Relaxed point defects in HoCoGa5 (P4/mmm)

Each is one defect in a periodic cell, named by the atoms that it adds and removes. Nearby atoms may have rearranged, and its site needn't be the most stable one. Unless it was free, the lattice is the bulk crystal's, which may come from another functional.

One interstitial H atom (Co2Ga10HHo2), relaxed in r2SCAN with the lattice free:
15
Lattice="4.1269 -4.1271 0 -8.3817 -0.1276 0 20.9543 0.3189 -6.7597" pbc="T T T"
Ga 18.833 -1.888 -6.668
Ga 8.346 -2.041 -4.693
Ga 12.64 -1.934 -4.743
Ga 10.477 0.091 -4.693
Ga 14.625 0.051 -4.743
H 11.378 -2.942 -3.421
Co 4.194 -0.013 -3.421
Co 8.313 0.124 -3.421
Ga 4.258 -2.062 -2.099
Ga 8.346 -2.041 -2.149
Ga 6.244 -0.076 -2.099
Ga 2.095 -0.037 -2.149
Ga 2.07 -2.143 -0.174
Ho -0.006 -0.067 -0.054
Ho -4.197 -0.131 -0.028
